Relaxed surfaces of CsK3Si2As4 (Cm)

Miller indices refer to the conventional cell with roughly a = 15.2 Å, b = 6.3 Å, c = 7.1 Å, beta = 117.7°. A slab's termination, or an adsorbate's site, needn't be the most stable one. Unless it was free, the lattice is the bulk crystal's, which may come from another functional.

A (100) slab (8 As, 2 Cs, 6 K and 4 Si atoms), relaxed in r2SCAN+rVV10 with the first 8 atoms held:
20
Lattice="6.3429 0 0 0 7.1642 0 0 0 27.0907" pbc="T T F"
As 3.171 4.862 11.414
As 0 2.492 11.633
K 3.171 1.211 12.12
K 0 5.98 12.143
Cs 3.171 4.62 14.948
K 0 2.33 15.013
As 3.171 1.1 15.599
As 0 5.915 15.681
Cs 0 1.308 7.915
K 3.171 5.87 8.331
As 3.171 2.349 8.934
As 0 4.796 8.899
Si 1.576 3.595 10.217
Si 4.767 3.595 10.217
Si 1.589 7.142 16.967
Si 4.754 7.142 16.967
As 0 1.211 18.251
As 3.171 6.042 18.38
K 3.171 2.322 18.783
K 0 4.913 18.893

A (010) slab (16 As, 4 Cs, 12 K and 8 Si atoms), relaxed in r2SCAN+rVV10:
40
Lattice="7.1642 0 0 -0.0229 13.5155 0 0 0 29.0633" pbc="T T F"
Si 0.133 0.296 8.135
Cs 4.658 11.389 9.172
K 5.952 4.926 9.476
As 1.152 12.271 9.575
K 2.595 2.139 9.664
As 2.639 5.761 9.694
As 4.327 7.752 9.669
K 1.115 8.672 9.735
As 6.092 1.494 9.756
Si 0.004 13.499 11.238
Si 3.521 6.755 11.609
As 5.915 12.148 12.738
As 1.343 1.141 12.822
K 2.383 11.511 12.78
K 4.818 1.889 12.863
Cs 1.022 4.689 12.967
As 4.675 5.354 13.101
K 5.92 8.639 13.062
As 2.411 8.132 13.173
Si 7.133 13.436 14.348
Si 3.563 6.678 14.715
As 6.004 1.374 15.891
K 2.35 1.881 16.002
As 1.082 12.112 15.963
Cs 4.593 11.447 16.096
As 4.914 7.899 16.241
K 1.224 8.647 16.201
K 5.977 4.753 16.283
As 2.344 5.391 16.326
Si 7.091 13.512 17.454
Si 3.598 6.741 17.825
K 4.708 1.915 19.328
As 2.499 8.252 19.308
As 0.757 0.994 19.395
K 6.166 8.896 19.399
As 6.21 12.518 19.369
As 4.745 5.513 19.488
K 2.358 11.684 19.588
Cs 1.087 4.632 19.891
Si 3.704 7.054 20.928

A (20-1) slab (8 As, 2 Cs, 6 K and 4 Si atoms), relaxed in r2SCAN+rVV10 with the first 6 atoms held:
20
Lattice="6.3429 0 0 3.1714 7.6431 0 0 0 28.6867" pbc="T T F"
K 6.343 1.451 12.396
As 6.343 4.971 12.801
K 3.171 4.915 14.162
K 3.171 0.352 14.524
As 6.343 0.185 15.885
Cs 6.343 3.903 16.218
K 3.171 3.623 8.419
As 6.343 3.485 9.572
Cs 6.343 7.208 9.678
As 3.171 5.961 10.717
Si 4.766 4.255 11.202
Si 7.92 4.255 11.202
As 3.171 2.558 11.717
As 3.171 2.645 17.032
Si 1.576 0.921 17.524
Si 4.767 0.921 17.524
As 6.343 6.909 18.078
K 3.171 5.738 18.617
As 6.343 1.524 19.195
K 3.171 1.624 20.332

A (40-1) slab (12 As, 3 Cs, 9 K and 6 Si atoms), relaxed in r2SCAN+rVV10 with the first 12 atoms held:
30
Lattice="6.3429 0 0 3.1714 12.6848 0 0 0 29.7948" pbc="T T F"
As 6.343 6.395 12.82
As 6.343 0.707 13.102
K 3.171 5.666 13.971
K 3.171 10.169 14.528
As 6.343 11.503 14.55
Si 1.584 0.546 14.892
Si 4.758 0.546 14.892
Cs 6.343 3.763 15.247
As 3.171 2.276 15.316
K 6.343 8.154 15.823
As 6.343 0.332 16.637
As 3.171 7.329 16.919
K 3.171 6.915 8.214
As 6.343 6.609 9.285
As 3.171 4.734 10.726
K 6.343 3.576 10.836
Si 4.763 6.504 11.067
Si 7.923 6.504 11.067
Cs 6.343 9.857 11.194
As 3.171 8.229 11.412
K 3.171 1.561 12.13
K 6.343 12.213 17.679
K 3.171 4.15 18.269
As 6.343 5.456 18.455
Si 4.752 7.18 18.701
Si 7.934 7.18 18.701
As 6.343 8.953 19.063
Cs 3.171 10.349 19.394
As 3.171 6.865 20.449
K 6.343 6.679 21.553

A (100) slab (12 As, 3 Cs, 9 K and 6 Si atoms), relaxed in r2SCAN+rVV10 with the first 10 atoms held:
30
Lattice="6.3429 0 0 0 7.1642 0 0 0 33.8484" pbc="T T F"
Cs 3.171 4.62 14.948
K 0 2.33 15.013
As 3.171 1.1 15.599
As 0 5.915 15.681
Si 1.587 7.153 16.962
Si 4.756 7.153 16.962
As 0 1.269 18.171
As 3.171 6.063 18.39
K 3.171 2.386 18.901
K 0 4.782 18.878
Cs 0 1.362 7.878
K 3.171 5.926 8.367
As 3.171 2.402 8.909
As 0 4.852 8.924
Si 1.577 3.62 10.213
Si 4.766 3.62 10.213
As 3.171 4.865 11.447
As 0 2.435 11.554
K 3.171 1.222 12.105
K 0 6.01 12.162
Cs 0 0.999 21.687
K 3.171 5.876 21.823
As 3.171 2.315 22.41
As 0 4.648 22.359
Si 1.582 3.515 23.721
Si 4.761 3.515 23.721
As 3.171 4.729 25.025
As 0 2.404 25.126
K 3.171 1.275 25.63
K 0 5.849 25.551
